Relaxed crystal structures

Al8BiAs7 (F-43m), relaxed in r2SCAN:
{"group": "F-43m", "cell": {"a": 11.525}, "sites": [["Al", "16e", 0.1315, 0.1315, 0.1315], ["Al", "16e", 0.6245, 0.6245, 0.6245], ["Bi", "4a", 0, 0, 0], ["As", "4b", 0.5, 0.5, 0.5], ["As", "24g", 0.5005, 0.25, 0.25]]}

Al8BiP7 (F-43m), relaxed in r2SCAN:
{"group": "F-43m", "cell": {"a": 11.168}, "sites": [["Al", "16e", 0.1338, 0.1338, 0.1338], ["Al", "16e", 0.6244, 0.6244, 0.6244], ["Bi", "4a", 0, 0, 0], ["P", "4b", 0.5, 0.5, 0.5], ["P", "24g", 0.5006, 0.25, 0.25]]}
